Relaxed crystal structures

Tl4OBr2 (I4/mmm), relaxed in r2SCAN:
{"group": "I4/mmm", "cell": {"a": 5.336, "c": 16.902}, "sites": [["Tl", "4c", 0, 0.5, 0], ["Tl", "4e", 0, 0, 0.1431], ["Br", "4e", 0, 0, 0.3709], ["O", "2a", 0, 0, 0]]}

Rb4OF2 (Cmmm), relaxed in r2SCAN:
{"group": "Cmmm", "cell": {"a": 7.964, "b": 11.501, "c": 4.102}, "sites": [["O", "2a", 0, 0, 0], ["F", "4f", 0.25, 0.25, 0.5], ["Rb", "4h", 0.2226, 0, 0.5], ["Rb", "4i", 0, 0.2327, 0]]}

Rb4OF2 (I4/mmm), relaxed in r2SCAN:
{"group": "I4/mmm", "cell": {"a": 4.818, "c": 13.823}, "sites": [["O", "2a", 0, 0, 0], ["Rb", "8g", 0, 0.5, 0.1267], ["F", "4e", 0, 0, 0.2743]]}

K4OCl2 (C2/m), relaxed in r2SCAN:
{"group": "C2/m", "cell": {"a": 12.209, "b": 4.075, "c": 8.194, "beta": 113.97}, "sites": [["K", "4i", 0.0589, 0, 0.3382], ["K", "4i", 0.3519, 0, 0.9473], ["O", "2a", 0, 0, 0], ["Cl", "4i", 0.3392, 0, 0.3326]]}

K4OBr2 (C2/m), relaxed in r2SCAN:
{"group": "C2/m", "cell": {"a": 12.799, "b": 4.165, "c": 8.437, "beta": 113.94}, "sites": [["K", "4i", 0.055, 0, 0.3287], ["K", "4i", 0.3592, 0, 0.9502], ["O", "2a", 0, 0, 0], ["Br", "4i", 0.3367, 0, 0.3311]]}
